Relaxed structures from a DFT study of interstitial K in SiC (P63mc)

They can include metastable forms and reference structures, such as a clean host or a free molecule. Learned potentials proposed many of the starting structures, and made any amorphous part.

A periodic cell (C92KSi92, atomic moments summing to 0.2 μB), relaxed in r2SCAN:
185
Lattice="1.5389 7.9964 10.0772 10.7724 7.9964 0 -9.2335 10.6619 0" pbc="T T T"
Si -3.09 5.338 0.002
Si -0.015 5.331 0.005
Si 3.076 5.332 0.005
Si 6.155 5.343 0.003
Si -4.625 7.995 0.005
Si -1.551 7.995 0.011
Si 1.529 7.988 0.014
Si 4.609 7.997 0.008
Si -3.083 10.667 0.006
Si -0.01 10.658 0.007
Si 3.067 10.658 0.006
Si 6.14 10.66 0
Si -1.541 13.332 0.007
Si 1.532 13.32 0.001
Si 4.615 13.322 0.003
Si -0.006 15.992 0.001
C 1.54 2.72 1.838
C -6.106 10.632 1.836
C 9.122 10.723 1.837
C -4.505 13.389 1.838
C 3.077 15.86 1.834
C 1.491 18.626 1.835
C -0.015 5.335 1.895
C 3.089 5.335 1.895
C -4.622 7.984 1.893
C -1.546 7.994 1.895
C 1.536 7.989 1.898
C 4.615 7.995 1.894
C 7.688 8.004 1.89
C -3.069 10.663 1.894
C -0.003 10.65 1.892
C 3.068 10.651 1.89
C 6.132 10.656 1.887
C -1.514 13.326 1.892
C 1.538 13.299 1.886
C 4.621 13.299 1.889
C 7.677 13.338 1.889
C -3.059 16.011 1.89
C 0.003 15.979 1.89
Si 10.591 9.876 2.401
Si -5.969 12.545 2.413
Si 3.079 17.546 2.417
Si -1.568 4.476 2.525
Si 1.539 4.464 2.514
Si -3.084 7.109 2.522
Si -0.007 7.111 2.525
Si 3.08 7.11 2.524
Si 6.157 7.116 2.524
Si -4.596 9.756 2.515
Si -1.536 9.766 2.524
Si 1.535 9.766 2.523
Si 4.602 9.769 2.52
Si 7.648 9.775 2.522
Si -3.028 12.437 2.522
Si 0.011 12.421 2.522
Si 3.078 12.421 2.521
Si 6.154 12.425 2.522
Si -4.587 15.142 2.524
Si -1.532 15.1 2.523
Si 1.52 15.056 2.52
Si 4.636 15.056 2.521
Si -0.017 17.753 2.512
K 3.082 19.537 3.411
C 1.545 4.472 4.415
C 0 7.108 4.416
C 3.086 7.107 4.416
C -4.578 9.745 4.415
C -1.526 9.763 4.414
C 1.544 9.762 4.415
C 4.614 9.766 4.414
C 7.675 9.77 4.416
C -3.039 12.432 4.414
C 0.015 12.421 4.414
C 3.086 12.421 4.414
C 6.162 12.424 4.415
C 9.222 12.452 4.417
C -4.588 15.116 4.416
C -1.529 15.091 4.415
C 1.538 15.067 4.415
C 4.633 15.065 4.416
C 7.699 15.096 4.414
C -0.024 17.742 4.416
C -3.074 17.77 4.416
C -6.024 12.498 4.474
C 3.089 17.618 4.476
C 1.423 20.497 4.473
Si -0.008 5.341 5.04
Si -1.539 7.992 5.038
Si 1.542 7.99 5.038
Si 4.62 7.993 5.038
Si 0.007 10.649 5.038
Si 3.078 10.649 5.039
Si -3.053 10.654 5.039
Si 6.143 10.656 5.042
Si -1.513 13.318 5.042
Si 1.546 13.3 5.043
Si 4.625 13.299 5.044
Si 7.687 13.33 5.043
Si -6.136 16.001 5.038
Si -3.057 15.998 5.043
Si 0.003 15.967 5.045
Si 6.165 15.968 5.043
Si -1.549 18.655 5.042
Si 9.163 10.699 5.084
Si -4.529 13.36 5.082
Si 3.085 15.893 5.09
Si 1.462 18.599 5.118
Si 4.708 18.601 5.117
Si 3.083 21.413 5.113
C 1.536 7.991 6.925
C -3.079 10.659 6.924
C -0.006 10.658 6.922
C 3.073 10.656 6.927
C 6.153 10.662 6.928
C -1.532 13.327 6.928
C 1.539 13.318 6.93
C 4.616 13.319 6.932
C 7.69 13.332 6.929
C 10.766 13.326 6.926
C -6.15 15.987 6.924
C -3.068 15.994 6.93
C 0.002 15.986 6.933
C 6.151 15.987 6.931
C 9.228 15.991 6.923
C -4.615 18.656 6.925
C -1.538 18.659 6.929
C -4.589 13.333 6.955
C 3.076 15.962 6.965
C 1.527 18.647 6.969
C 4.624 18.647 6.967
C -0.017 21.332 6.957
C 3.077 21.329 6.962
Si -0.008 8.882 7.548
Si -1.546 11.552 7.55
Si -7.697 16.875 7.548
Si 3.075 8.88 7.554
Si 1.53 11.545 7.553
Si 4.613 11.547 7.554
Si 7.686 11.563 7.565
Si -3.061 14.223 7.574
Si 0.002 14.209 7.565
Si 3.075 14.193 7.582
Si 6.151 14.213 7.565
Si 9.229 14.22 7.56
Si -4.611 16.878 7.551
Si -1.536 16.882 7.565
Si 1.536 16.858 7.584
Si 4.614 16.859 7.582
Si 7.69 16.879 7.559
Si -3.078 19.547 7.554
Si 3.075 19.541 7.572
Si 6.169 19.549 7.577
Si -0.015 19.552 7.581
Si 1.526 22.22 7.576
Si 4.634 22.209 7.564
C 3.069 8.885 9.445
C -1.57 11.564 9.435
C 1.516 11.556 9.442
C 4.617 11.556 9.444
C -4.626 16.872 9.441
C 10.752 16.89 9.438
C -3.076 19.557 9.443
C -1.531 22.231 9.445
C 4.612 22.191 9.441
C 3.071 24.867 9.438
C -3.084 14.221 9.46
C -0.011 14.218 9.457
C 3.068 14.206 9.469
C 6.149 14.219 9.457
C 9.23 14.224 9.454
C -1.548 16.886 9.459
C 1.528 16.875 9.469
C 4.604 16.875 9.467
C 7.681 16.883 9.452
C 3.065 19.542 9.456
C 6.145 19.545 9.46
C -0.01 19.551 9.464
C 1.533 22.213 9.46
Si 1.519 7.993 10.043
Si -0.038 10.677 10.031
Si 3.066 10.673 10.046
Si -4.613 18.654 10.043
Si -3.057 21.341 10.036
Si 4.611 23.957 10.031
Si 9.222 16 10.075

A periodic cell (C48KSi48, charge -1), relaxed in r2SCAN:
97
Lattice="0 0 10.0772 9.2335 5.3309 0 0 10.6619 0" pbc="T T T"
Si 1.568 2.659 0.015
Si 3.097 5.29 0.019
Si 6.203 5.272 0.028
Si 1.523 8.013 0.02
Si 7.74 7.992 0.022
Si 3.063 10.712 0.027
Si 6.186 10.685 0.021
Si 7.716 13.335 0.015
C 1.568 2.657 1.901
C 0.025 5.333 1.891
C 3.079 5.292 1.894
C 6.206 5.289 1.891
C 1.517 7.998 1.894
C 7.75 7.996 1.883
C 0.024 10.659 1.887
C 3.078 10.707 1.89
C 6.194 10.692 1.882
C 4.638 13.329 1.886
C 7.714 13.338 1.901
C 4.623 7.986 2.154
Si 6.248 7.055 2.431
Si 4.628 9.861 2.43
Si 0.045 1.765 2.522
Si 3.102 1.794 2.545
Si 1.544 4.422 2.533
Si 4.641 4.436 2.521
Si 3.005 7.053 2.45
Si 1.557 9.779 2.522
Si 7.723 9.778 2.513
Si 9.231 12.435 2.533
Si 6.18 12.466 2.521
Si 7.734 15.098 2.546
Si 4.606 7.978 4.036
C 6.236 7.072 4.311
C 4.638 9.846 4.306
C 0.053 1.763 4.403
C 1.559 4.424 4.41
C 4.64 4.44 4.41
C 0.006 7.115 4.41
C 3.04 7.074 4.393
C 1.56 9.778 4.411
C 7.728 9.78 4.405
C 3.108 12.443 4.431
C 6.181 12.475 4.402
C 7.723 15.109 4.432
Si 0.05 5.346 5.048
Si 3.096 5.305 5.049
Si 6.172 5.335 5.039
Si 1.536 8.007 5.049
Si 7.773 7.988 5.003
Si 3.103 10.655 5.037
Si 6.201 10.719 5.002
Si 1.57 2.66 5.06
Si 0.022 10.663 5.058
Si 4.641 13.328 5.058
Si 7.717 13.338 5.06
K 5.383 8.441 6.245
C 0.002 0.003 6.937
C 1.557 2.632 6.933
C 3.058 5.198 6.905
C 6.151 5.337 6.928
C 0.114 5.383 6.895
C 1.421 8.026 6.905
C 7.803 7.977 6.89
C 3.094 10.634 6.927
C 6.207 10.748 6.891
C 4.631 13.311 6.937
C 7.685 13.338 6.933
Si 3.074 3.484 7.556
Si 0.054 3.614 7.575
Si 7.699 6.236 7.557
Si 1.637 6.262 7.555
Si 1.543 11.548 7.556
Si 4.646 11.53 7.556
Si 7.786 11.547 7.575
Si 6.167 14.2 7.557
Si 9.18 14.229 7.555
Si 4.539 6.002 7.663
C 4.018 7.639 7.716
Si 2.856 8.905 7.663
Si 6.989 9.352 7.89
Si 4.557 7.949 9.384
C 1.538 0.907 9.45
C 3.092 3.521 9.452
C 0.059 3.556 9.48
C 1.587 6.234 9.461
C 7.708 6.219 9.459
C 6.208 8.902 9.498
C 4.634 11.543 9.459
C 7.738 11.58 9.48
C 6.184 14.184 9.451
C 9.223 14.226 9.452
C 4.669 6.051 9.562
C 2.97 8.993 9.56
Si 0.039 5.34 10.074
Si 0.016 10.663 10.07
Si 4.637 13.321 10.069

A periodic cell (C92KSi92, charge -1), relaxed in r2SCAN:
185
Lattice="1.5389 7.9964 10.0772 10.7724 7.9964 0 -9.2335 10.6619 0" pbc="T T T"
Si -1.551 8.002 0
Si 10.739 8.01 0.049
Si 0.007 10.651 0.012
Si -1.534 13.323 0.001
Si 1.505 2.719 0.061
Si -4.589 7.936 0.07
Si -3.069 10.654 0.062
Si -4.616 13.333 0.054
Si 3.072 15.945 0.059
C 7.73 8.003 1.846
C -6.162 10.652 1.845
C 3.049 10.688 1.84
C 6.188 10.69 1.84
C 1.54 2.684 1.932
C 0.003 5.334 1.886
C 3.067 5.298 1.86
C -4.593 7.978 1.943
C -1.543 7.998 1.893
C 1.504 8.003 1.855
C -3.071 10.65 1.93
C 0.002 10.652 1.903
C 9.246 10.663 1.878
C -4.62 13.33 1.923
C -1.537 13.316 1.896
C 1.527 13.325 1.893
C 4.618 13.33 1.883
C 7.711 13.334 1.882
C -3.073 15.957 1.855
C -0.005 15.984 1.892
C 3.059 15.974 1.934
C 1.531 18.647 1.92
C 4.61 7.994 1.977
Si 2.946 7.031 2.443
Si 6.282 7.031 2.419
Si 4.617 9.921 2.41
Si -1.533 4.444 2.52
Si 1.526 4.431 2.544
Si -3.069 7.108 2.547
Si -0.025 7.104 2.523
Si -4.652 9.783 2.51
Si -1.541 9.767 2.541
Si 1.532 9.777 2.513
Si 7.714 9.778 2.498
Si 10.782 9.764 2.525
Si -6.161 12.394 2.508
Si -3.08 12.43 2.534
Si -0.002 12.431 2.528
Si 3.071 12.459 2.514
Si 6.171 12.469 2.504
Si -4.619 15.094 2.525
Si -1.531 15.084 2.522
Si 1.531 15.1 2.542
Si 4.617 15.108 2.533
Si 0.025 17.755 2.524
Si 3.109 17.779 2.508
Si 4.595 7.984 3.984
C 4.617 9.831 4.262
C -3.032 17.74 4.27
C 1.539 4.448 4.424
C 0 7.111 4.412
C 3.043 7.088 4.352
C -4.617 9.768 4.423
C -1.533 9.769 4.43
C 1.543 9.774 4.401
C 7.71 9.779 4.391
C -6.154 12.433 4.42
C -3.078 12.435 4.426
C -0.001 12.437 4.42
C 3.081 12.434 4.412
C 9.243 12.447 4.409
C 6.167 12.464 4.395
C -4.618 15.104 4.41
C -1.548 15.104 4.417
C 1.527 15.096 4.432
C 4.613 15.099 4.428
C 7.703 15.099 4.432
C 0.017 17.755 4.407
C 3.081 17.764 4.42
C 1.549 20.425 4.409
Si 1.524 8.013 5.046
Si -3.082 10.653 5.043
Si 0 10.663 5.045
Si 3.075 10.652 5.027
Si 6.187 10.707 4.994
Si 9.27 10.675 5.033
Si -4.622 13.319 5.044
Si -1.543 13.325 5.044
Si 1.538 13.323 5.046
Si 4.619 13.327 5.047
Si -3.093 15.992 5.035
Si 3.071 15.995 5.043
Si 6.155 15.991 5.041
Si -1.486 18.655 5.001
Si 1.553 18.653 5.05
Si 4.617 18.652 5.041
Si 3.082 21.315 5.043
Si 0.009 5.337 5.061
Si -1.542 7.995 5.053
Si 7.712 13.331 5.058
Si -6.15 15.97 5.056
Si -0.009 15.987 5.054
K 5.288 8.383 6.231
C 1.439 8.012 6.903
C 3.083 10.628 6.916
C -3.076 10.656 6.934
C 0.001 10.668 6.928
C 6.17 10.727 6.875
C -4.612 13.319 6.932
C -1.538 13.328 6.926
C 1.539 13.325 6.928
C 4.617 13.317 6.936
C 7.715 13.333 6.941
C 10.798 13.353 6.942
C -6.195 15.896 6.913
C -3.106 16.009 6.925
C -0.014 15.989 6.936
C 3.068 15.989 6.934
C 6.141 15.984 6.931
C 9.198 15.999 6.935
C -1.474 18.629 6.881
C 4.622 18.649 6.937
C 1.549 18.654 6.93
C 3.08 21.288 6.927
C 0.083 21.366 6.883
Si -0.049 8.886 7.549
Si -1.533 11.553 7.549
Si 1.574 22.232 7.542
Si 4.624 11.523 7.558
Si 7.755 11.516 7.571
Si 1.549 11.551 7.555
Si -3.075 14.219 7.558
Si -0.002 14.219 7.558
Si 3.078 14.212 7.552
Si 6.167 14.204 7.555
Si 9.247 14.22 7.556
Si -7.643 16.913 7.583
Si -1.56 16.891 7.57
Si 1.524 16.89 7.554
Si 4.611 16.872 7.553
Si 7.669 16.874 7.556
Si 3.069 19.529 7.553
Si 6.16 19.544 7.552
Si 0.006 19.605 7.58
Si 4.593 22.161 7.557
Si 2.87 8.893 7.72
Si -4.715 16.693 7.728
C -5.157 18.344 7.908
Si -2.313 19.981 7.895
C -1.523 11.546 9.437
C 1.526 11.59 9.45
C 3.078 14.214 9.447
C 1.528 16.878 9.449
C 10.745 16.884 9.441
C 3.068 19.537 9.446
C 6.158 19.543 9.445
C 1.544 22.215 9.447
C 4.614 11.538 9.458
C -3.053 14.18 9.453
C -0.003 14.227 9.451
C 6.157 14.215 9.466
C 9.243 14.219 9.45
C -1.551 16.88 9.473
C 4.61 16.879 9.464
C 7.677 16.877 9.466
C 0.03 19.532 9.486
C -3.034 19.569 9.526
C -1.532 22.23 9.47
C 4.597 22.175 9.456
C 3.095 24.885 9.479
C 2.908 9.018 9.594
C -4.589 16.663 9.602
Si -4.704 18.604 9.696
Si 3.056 15.991 10.048
Si 9.24 15.995 10.045
Si 4.604 18.673 10.042
Si 7.709 18.672 10.039
Si 0.01 10.659 10.064
Si -1.526 13.315 10.069
Si 1.528 13.343 10.072
Si 4.612 13.307 10.051
Si 7.711 13.319 10.058
Si 6.144 15.987 10.063
Si 3.067 21.311 10.074
Si 6.155 21.325 10.067
Si 1.555 23.989 10.073

A periodic cell (C48KSi48, charge +1), relaxed in HSE06:
97
Lattice="0 0 10.0772 9.2335 5.3309 0 0 10.6619 0" pbc="T T T"
C 1.538 2.713 1.837
C 9.19 5.305 1.837
C 1.539 7.869 1.832
C 7.585 8.059 1.832
C 3.119 10.636 1.837
C 4.725 13.388 1.831
C 3.092 5.313 1.886
C 6.162 5.35 1.886
C 4.595 7.989 1.886
C 9.217 10.645 1.886
C 6.149 10.682 1.886
C 7.716 13.322 1.886
Si 3.259 1.881 2.408
Si 9.049 7.211 2.408
Si 1.537 9.561 2.408
Si 7.682 4.434 2.509
Si 1.537 4.454 2.509
Si 4.641 4.47 2.52
Si 3.09 7.068 2.52
Si 6.115 7.113 2.52
Si 4.627 9.765 2.509
Si 7.667 9.802 2.52
Si 6.192 12.444 2.52
Si 9.219 12.4 2.52
K 1.538 0.887 3.416
C 7.667 4.426 4.41
C 1.538 4.471 4.41
C 4.63 4.453 4.41
C 3.082 7.087 4.41
C 6.136 7.112 4.411
C 4.642 9.756 4.41
C 7.679 9.786 4.411
C 6.173 12.443 4.41
C 9.229 12.419 4.411
C 9.115 7.174 4.468
C 1.538 9.636 4.468
C 3.195 12.505 4.469
Si 3.092 5.327 5.038
Si 6.151 5.343 5.038
Si 4.607 7.984 5.038
Si 6.16 10.674 5.038
Si 9.219 10.658 5.038
Si 7.704 13.315 5.038
Si 1.539 2.757 5.111
Si 1.539 7.911 5.08
Si 7.621 8.038 5.08
Si 3.158 10.615 5.111
Si 4.69 13.368 5.08
Si 9.153 15.945 5.11
C 3.084 5.324 6.922
C 6.157 5.337 6.922
C 4.61 7.992 6.922
C 6.154 10.668 6.922
C 9.228 10.656 6.922
C 7.702 13.323 6.922
C 1.539 2.676 6.961
C 1.539 7.965 6.952
C 7.669 8.01 6.952
C 3.088 10.655 6.961
C 4.643 13.341 6.952
C 9.223 15.986 6.96
Si 3.098 3.561 7.565
Si 1.54 6.19 7.561
Si 4.618 6.218 7.557
Si 7.679 6.231 7.565
Si 0.003 8.863 7.565
Si 3.077 8.864 7.565
Si 6.132 8.898 7.561
Si 9.216 8.892 7.565
Si 1.54 11.549 7.563
Si 7.695 11.549 7.557
Si 4.634 11.561 7.565
Si 6.181 14.228 7.561
C 3.095 3.555 9.447
C 1.54 6.184 9.443
C 7.687 6.232 9.447
C 0.008 8.87 9.447
C 3.073 8.87 9.447
C 6.127 8.902 9.443
C 9.219 8.886 9.447
C 1.54 11.55 9.448
C 4.627 11.562 9.447
C 6.187 14.233 9.443
C 4.618 6.218 9.451
C 7.696 11.55 9.451
Si 1.539 2.678 10.044
Si 1.54 7.956 10.029
Si 7.66 8.016 10.029
Si 3.089 10.654 10.044
Si 4.651 13.346 10.029
Si 9.223 15.986 10.044
Si 3.086 5.322 10.074
Si 6.159 5.34 10.074
Si 4.607 7.993 10.074
Si 6.153 10.671 10.074
Si 9.226 10.653 10.074
Si 7.705 13.324 10.074

A periodic cell (C48KSi48, net moment 1 μB), relaxed in HSE06:
97
Lattice="0 0 10.0772 9.2335 5.3309 0 0 10.6619 0" pbc="T T T"
C 1.536 2.715 1.839
C 1.538 7.868 1.829
C 7.584 8.058 1.83
C 3.121 10.633 1.839
C 4.721 13.386 1.832
C 9.192 15.967 1.84
C 3.091 5.313 1.886
C 6.162 5.348 1.885
C 4.595 7.987 1.885
C 9.216 10.646 1.885
C 6.148 10.681 1.886
C 7.714 13.323 1.885
Si 9.048 7.217 2.42
Si 1.542 9.556 2.421
Si 3.255 12.539 2.415
Si 1.535 4.454 2.513
Si 4.64 4.468 2.522
Si 3.088 7.068 2.523
Si 6.116 7.112 2.521
Si 4.625 9.763 2.514
Si 7.666 9.8 2.523
Si 6.19 12.444 2.522
Si 9.218 12.401 2.522
Si 7.683 15.096 2.512
K 1.536 0.885 3.422
C 7.668 4.427 4.41
C 1.536 4.473 4.411
C 4.631 4.453 4.41
C 3.082 7.083 4.411
C 6.135 7.113 4.409
C 4.643 9.754 4.412
C 7.675 9.789 4.411
C 6.173 12.444 4.41
C 9.229 12.417 4.409
C 3.195 1.844 4.469
C 9.109 7.182 4.467
C 1.542 9.627 4.467
Si 3.093 5.324 5.04
Si 6.154 5.344 5.04
Si 4.606 7.982 5.039
Si 6.158 10.677 5.04
Si 9.216 10.658 5.039
Si 7.706 13.318 5.039
Si 1.536 2.757 5.11
Si 9.157 5.286 5.11
Si 1.538 7.909 5.081
Si 7.62 8.037 5.081
Si 3.157 10.613 5.111
Si 4.689 13.368 5.082
C 3.082 5.321 6.923
C 6.154 5.335 6.923
C 4.607 7.99 6.922
C 6.15 10.668 6.923
C 9.224 10.655 6.923
C 7.699 13.322 6.922
C 1.534 2.675 6.961
C 9.22 5.322 6.961
C 1.539 7.961 6.953
C 7.664 8.012 6.953
C 3.085 10.652 6.961
C 4.639 13.339 6.954
Si 3.094 3.56 7.56
Si 1.54 6.188 7.558
Si 4.617 6.217 7.552
Si 7.68 6.23 7.557
Si 0.003 8.865 7.557
Si 3.076 8.862 7.561
Si 6.131 8.899 7.558
Si 9.213 8.892 7.561
Si 1.538 11.548 7.556
Si 7.694 11.549 7.552
Si 4.631 11.56 7.56
Si 6.18 14.229 7.556
C 3.097 3.556 9.446
C 1.544 6.186 9.442
C 4.622 6.221 9.45
C 7.692 6.234 9.445
C 0.013 8.873 9.445
C 3.077 8.872 9.445
C 6.13 8.904 9.442
C 9.223 8.888 9.446
C 1.545 11.553 9.447
C 4.63 11.564 9.446
C 7.699 11.553 9.45
C 6.19 14.234 9.441
Si 1.541 2.679 10.045
Si 1.542 7.958 10.028
Si 7.663 8.017 10.028
Si 3.092 10.655 10.045
Si 4.653 13.347 10.028
Si 9.227 15.988 10.046
Si 3.088 5.324 10.074
Si 6.163 5.342 10.072
Si 4.61 7.994 10.073
Si 6.156 10.673 10.074
Si 9.229 10.655 10.073
Si 7.709 13.326 10.072

A periodic cell (C48KSi48, charge -1), relaxed in HSE06:
97
Lattice="0 0 10.0772 9.2335 5.3309 0 0 10.6619 0" pbc="T T T"
Si 1.53 2.67 0.036
Si 4.638 2.677 0.032
Si 0 5.336 0.006
Si 3.09 5.359 0.032
Si 3.074 10.675 0.006
C 7.609 8.034 1.779
C 9.215 15.914 1.78
C 4.617 2.669 1.91
C 3.071 5.345 1.91
C 6.142 5.333 1.866
C 1.518 8 1.877
C 4.597 8.003 1.875
C 3.068 10.678 1.894
C 6.14 10.657 1.877
C 9.232 10.659 1.894
C 7.682 13.322 1.875
C 1.469 2.635 1.964
Si 9.026 6.998 2.371
Si 4.621 4.455 2.515
Si 7.663 4.458 2.531
Si 3.057 7.132 2.518
Si 6.143 7.089 2.53
Si 1.518 9.783 2.487
Si 4.598 9.771 2.514
Si 7.683 9.764 2.487
Si 6.157 12.425 2.517
Si 9.213 12.439 2.515
Si 3.071 1.791 2.555
Si 1.539 4.445 2.555
C 8.306 6.581 3.963
C 4.643 4.467 4.384
C 1.619 4.559 4.441
C 5.891 7.117 4.411
C 3.005 7.191 4.402
C 7.707 9.71 4.387
C 1.483 9.831 4.388
C 4.582 9.797 4.409
C 6.186 12.349 4.402
C 9.228 12.413 4.409
C 3.209 12.465 4.44
C 7.561 14.886 4.412
K 0.739 2.217 4.862
Si 7.427 7.917 4.947
Si 9.024 15.816 4.947
Si 0.024 5.314 5.044
Si 6.136 5.329 5.006
Si 1.49 8.03 5.026
Si 6.153 10.617 5.025
Si 3.066 10.706 5.044
Si 3.153 5.454 5.067
Si 4.487 8.057 5.051
Si 7.675 13.201 5.052
Si 4.754 13.345 5.066
Si 2.541 3.253 5.467
C 0.002 0.041 6.857
C 0.018 5.346 6.931
C 6.162 5.345 6.913
C 1.542 8.026 6.912
C 4.612 8.039 6.926
C 7.722 7.993 6.856
C 3.091 10.685 6.931
C 6.175 10.664 6.911
C 7.72 13.317 6.926
C 3.113 5.427 6.986
C 4.71 13.325 6.985
C 1.651 2.74 7.084
Si 7.7 6.232 7.521
Si 0.01 8.903 7.515
Si 6.168 8.899 7.515
Si 1.569 0.93 7.559
Si 0.043 3.574 7.559
Si 1.557 6.259 7.572
Si 4.642 6.276 7.574
Si 3.078 8.908 7.564
Si 4.652 11.561 7.572
Si 7.705 11.554 7.564
Si 6.209 14.225 7.574
Si 3.195 3.631 7.663
C 7.7 6.232 9.411
C 6.14 8.902 9.398
C 9.232 14.208 9.399
C 1.537 0.895 9.451
C 3.105 3.58 9.545
C 6.172 3.572 9.463
C 1.539 6.228 9.464
C 4.632 6.24 9.463
C 3.069 8.898 9.454
C 9.23 8.895 9.451
C 4.616 11.562 9.464
C 7.693 11.551 9.454
Si 7.663 8.017 10.014
Si 9.228 15.969 10.014
Si 6.168 5.348 10.072
Si 1.529 8.007 10.069
Si 4.614 8.014 10.073
Si 6.151 10.662 10.068
Si 7.699 13.332 10.073

A periodic cell (C48KSi48, charge +1), relaxed in DD-RSH-CAM:
97
Lattice="0 0 10.0772 9.2335 5.3309 0 0 10.6619 0" pbc="T T T"
C 1.538 2.713 1.836
C 9.19 5.305 1.836
C 1.539 7.869 1.832
C 7.585 8.059 1.832
C 3.12 10.636 1.836
C 4.725 13.388 1.831
C 3.092 5.313 1.886
C 6.162 5.35 1.886
C 4.595 7.989 1.886
C 9.217 10.646 1.886
C 6.149 10.681 1.886
C 7.715 13.322 1.886
Si 3.259 1.88 2.408
Si 9.049 7.211 2.408
Si 1.537 9.561 2.408
Si 7.682 4.434 2.509
Si 1.537 4.454 2.509
Si 4.64 4.47 2.52
Si 3.089 7.068 2.52
Si 6.115 7.113 2.52
Si 4.627 9.765 2.509
Si 7.667 9.802 2.52
Si 6.192 12.444 2.52
Si 9.219 12.401 2.52
K 1.538 0.887 3.417
C 7.667 4.426 4.41
C 1.538 4.472 4.41
C 4.63 4.453 4.41
C 3.082 7.087 4.411
C 6.136 7.112 4.411
C 4.642 9.756 4.41
C 7.679 9.786 4.411
C 6.173 12.443 4.41
C 9.229 12.419 4.411
C 3.196 1.844 4.47
C 9.114 7.175 4.469
C 1.538 9.635 4.469
Si 3.092 5.327 5.037
Si 6.15 5.343 5.038
Si 4.607 7.984 5.038
Si 6.16 10.674 5.037
Si 9.219 10.658 5.038
Si 7.704 13.315 5.037
Si 1.539 2.757 5.111
Si 1.539 7.91 5.08
Si 7.621 8.038 5.08
Si 3.159 10.614 5.111
Si 4.69 13.368 5.08
Si 9.152 15.945 5.11
C 3.084 5.324 6.922
C 6.157 5.337 6.922
C 4.61 7.992 6.922
C 6.154 10.668 6.922
C 9.228 10.656 6.922
C 7.702 13.323 6.921
C 1.539 2.676 6.961
C 1.539 7.965 6.952
C 7.669 8.01 6.952
C 3.088 10.655 6.961
C 4.643 13.341 6.952
C 9.223 15.985 6.961
Si 3.098 3.561 7.565
Si 1.54 6.19 7.561
Si 4.618 6.218 7.557
Si 7.679 6.231 7.565
Si 0.003 8.863 7.565
Si 3.077 8.864 7.565
Si 6.133 8.898 7.561
Si 9.216 8.892 7.565
Si 1.54 11.549 7.563
Si 7.695 11.549 7.557
Si 4.634 11.561 7.565
Si 6.181 14.228 7.561
C 3.095 3.555 9.447
C 1.54 6.184 9.443
C 7.687 6.232 9.447
C 0.008 8.87 9.447
C 3.073 8.87 9.447
C 6.127 8.902 9.443
C 9.219 8.886 9.447
C 1.54 11.55 9.449
C 4.627 11.562 9.447
C 6.188 14.233 9.443
C 4.618 6.219 9.451
C 7.696 11.55 9.451
Si 1.539 2.678 10.044
Si 1.54 7.956 10.029
Si 7.66 8.016 10.029
Si 3.09 10.654 10.044
Si 4.651 13.346 10.028
Si 9.223 15.986 10.044
Si 3.086 5.322 10.074
Si 6.159 5.34 10.074
Si 4.607 7.992 10.074
Si 6.153 10.671 10.074
Si 9.226 10.653 10.074
Si 7.705 13.324 10.074

A periodic cell (C48KSi48, net moment 1 μB), relaxed in DD-RSH-CAM:
97
Lattice="0 0 10.0772 9.2335 5.3309 0 0 10.6619 0" pbc="T T T"
C 1.536 2.715 1.838
C 1.538 7.868 1.829
C 7.583 8.058 1.829
C 3.121 10.633 1.838
C 4.721 13.386 1.831
C 9.191 15.967 1.839
C 3.091 5.313 1.886
C 6.162 5.348 1.885
C 4.596 7.987 1.885
C 9.216 10.646 1.885
C 6.149 10.681 1.886
C 7.714 13.323 1.885
Si 9.048 7.217 2.42
Si 1.542 9.556 2.42
Si 3.255 12.539 2.415
Si 1.535 4.453 2.513
Si 4.639 4.467 2.523
Si 3.088 7.068 2.523
Si 6.116 7.112 2.521
Si 4.625 9.763 2.513
Si 7.666 9.8 2.523
Si 6.19 12.444 2.522
Si 9.218 12.401 2.522
Si 7.682 15.096 2.512
K 1.536 0.886 3.423
C 7.668 4.426 4.41
C 1.536 4.474 4.411
C 4.631 4.453 4.41
C 3.083 7.083 4.411
C 6.135 7.113 4.409
C 4.643 9.754 4.411
C 7.676 9.789 4.412
C 6.173 12.444 4.41
C 9.229 12.418 4.409
C 3.196 1.844 4.47
C 9.108 7.182 4.467
C 1.542 9.627 4.468
Si 3.093 5.324 5.039
Si 6.154 5.344 5.039
Si 4.607 7.982 5.039
Si 6.159 10.677 5.039
Si 9.217 10.659 5.039
Si 7.706 13.318 5.039
Si 1.537 2.757 5.11
Si 9.157 5.286 5.11
Si 1.538 7.909 5.081
Si 7.62 8.037 5.081
Si 3.157 10.613 5.111
Si 4.69 13.368 5.082
C 3.081 5.321 6.922
C 6.154 5.335 6.923
C 4.607 7.99 6.922
C 6.15 10.668 6.923
C 9.224 10.655 6.922
C 7.698 13.322 6.922
C 1.534 2.675 6.961
C 9.219 5.322 6.961
C 1.538 7.961 6.953
C 7.664 8.012 6.953
C 3.084 10.652 6.962
C 4.639 13.339 6.954
Si 3.095 3.56 7.56
Si 1.54 6.188 7.558
Si 4.617 6.217 7.552
Si 7.679 6.23 7.558
Si 0.003 8.864 7.558
Si 3.076 8.862 7.561
Si 6.131 8.899 7.558
Si 9.213 8.893 7.561
Si 1.538 11.548 7.556
Si 7.694 11.549 7.552
Si 4.631 11.56 7.56
Si 6.18 14.228 7.557
C 3.098 3.557 9.446
C 1.544 6.186 9.442
C 4.622 6.221 9.45
C 7.692 6.234 9.445
C 0.013 8.873 9.445
C 3.077 8.872 9.445
C 6.13 8.904 9.442
C 9.223 8.889 9.445
C 1.545 11.552 9.448
C 4.63 11.564 9.446
C 7.699 11.553 9.45
C 6.191 14.234 9.441
Si 1.541 2.679 10.045
Si 1.542 7.958 10.027
Si 7.663 8.017 10.028
Si 3.092 10.655 10.045
Si 4.653 13.347 10.028
Si 9.227 15.988 10.046
Si 3.088 5.324 10.074
Si 6.163 5.342 10.072
Si 4.61 7.994 10.073
Si 6.156 10.673 10.074
Si 9.229 10.655 10.073
Si 7.708 13.326 10.072
